Relaxed structures: P-4m2 AlInP2(001) [zincblende (100)] on Pnnm FeP2(101)

2 cells of AlInP2(001) on 1 of FeP2(101), with [110] along [10-1]; the film is strained by −0.6% and −0.7% in the plane and +0.7% along its normal. The learned potential PET-MAD placed the film on the substrate, for up to three pairs of terminations. DFT then relaxed up to 6 Å on each side of the interface, with the rest of the substrate held and the rest of the film rigid, and the same atoms of each slab alone.

The interface (8 Al, 20 Fe, 8 In and 56 P atoms), relaxed in r2SCAN+rVV10:
92
Lattice="5.6158 0 0 0 5.6211 0 0 0 57.6" pbc="T T F"
P 5.399 3.595 6.562
P 2.589 4.847 6.56
Fe 3.391 2.865 6.907
Fe 0.584 5.574 6.904
P 4.145 0.76 7.044
P 1.336 2.056 7.045
P 4.111 3.536 8.802
P 1.305 4.899 8.799
Fe 4.841 0.008 9.21
Fe 2.03 2.805 9.209
P 2.793 0.748 9.588
P 5.598 2.064 9.589
P 2.808 3.545 11.147
P 0 4.886 11.147
Fe 3.544 0 11.552
Fe 0.736 2.811 11.552
P 1.471 0.735 11.958
P 4.279 2.076 11.958
P 1.499 3.545 13.521
P 4.307 4.886 13.521
Fe 2.235 0 13.926
Fe 5.043 2.811 13.926
P 0.163 0.735 14.332
P 2.971 2.076 14.332
P 0.191 3.545 15.895
P 2.999 4.886 15.895
Fe 0.927 0 16.3
Fe 3.735 2.811 16.3
P 4.47 0.735 16.706
P 1.662 2.076 16.706
P 4.498 3.545 18.269
P 1.69 4.886 18.269
Fe 5.234 0 18.674
Fe 2.426 2.811 18.674
P 3.162 0.735 19.08
P 0.354 2.076 19.08
P 3.19 3.545 20.643
P 0.382 4.886 20.643
Fe 3.925 0 21.049
Fe 1.117 2.811 21.049
P 1.853 0.735 21.454
P 4.661 2.076 21.454
P 1.881 3.545 23.017
P 4.689 4.886 23.017
Fe 2.617 0 23.423
Fe 5.425 2.811 23.423
P 0.552 0.735 23.834
P 3.358 2.076 23.833
P 0.575 3.547 25.392
P 3.402 4.888 25.373
Fe 4.13 2.813 25.805
Fe 1.336 5.615 25.802
P 4.857 0.737 26.195
P 2.059 2.071 26.201
P 4.783 3.556 27.822
P 2.021 4.836 27.772
Fe 2.717 2.742 28.145
Fe 5.56 5.616 28.095
P 0.619 2.022 28.636
P 3.542 0.666 28.69
In 0.996 4.809 30.223
P 3.235 0.14 30.902
P 0.171 2.492 30.888
Al 4.473 4.131 32.143
Al 1.78 1.447 32.257
P 0.338 5.554 33.47
P 3.137 2.829 33.585
In 4.569 1.353 35.069
In 1.707 4.222 35.11
P 0.337 2.781 36.647
P 3.144 5.592 36.647
Al 1.741 1.375 37.953
Al 4.549 4.185 37.953
P 3.142 2.783 39.257
P 0.334 5.593 39.257
In 4.547 1.378 40.818
In 1.739 4.188 40.818
P 0.337 2.781 42.377
P 3.144 5.592 42.377
Al 1.741 1.375 43.683
Al 4.549 4.185 43.683
P 3.142 2.783 44.987
P 0.334 5.593 44.987
In 4.547 1.378 46.548
In 1.739 4.188 46.548
P 0.324 2.77 48.1
P 3.157 5.606 48.102
Al 1.74 1.378 49.432
Al 4.55 4.186 49.431
P 2.888 3.042 50.798
P 0.591 5.339 50.8
In 4.538 1.372 51.111

The strained slab of P-4m2 AlInP2(001) [zincblende (100)] alone (8 Al, 8 In and 16 P atoms), relaxed in r2SCAN+rVV10:
32
Lattice="5.6158 0 0 0 5.6211 0 0 0 33.6" pbc="T T F"
In 1.768 4.149 6.459
P 3.425 0.186 6.819
P 0.11 2.492 6.819
Al 1.767 1.339 8.191
Al 4.575 4.15 8.192
P 3.16 2.755 9.514
P 0.375 5.543 9.514
In 4.574 1.337 11.063
In 1.766 4.148 11.085
P 0.364 2.74 12.633
P 3.172 5.551 12.633
Al 1.769 1.334 13.939
Al 4.577 4.144 13.939
P 3.17 2.742 15.244
P 0.362 5.552 15.244
In 4.575 1.337 16.804
In 1.767 4.147 16.804
P 0.364 2.74 18.363
P 3.172 5.551 18.363
Al 1.769 1.334 19.669
Al 4.577 4.144 19.669
P 3.17 2.742 20.974
P 0.362 5.552 20.974
In 4.575 1.337 22.534
In 1.767 4.147 22.534
P 0.352 2.729 24.086
P 3.185 5.565 24.089
Al 1.768 1.337 25.418
Al 4.578 4.146 25.418
P 2.915 3.001 26.785
P 0.619 5.298 26.787
In 4.566 1.331 27.098
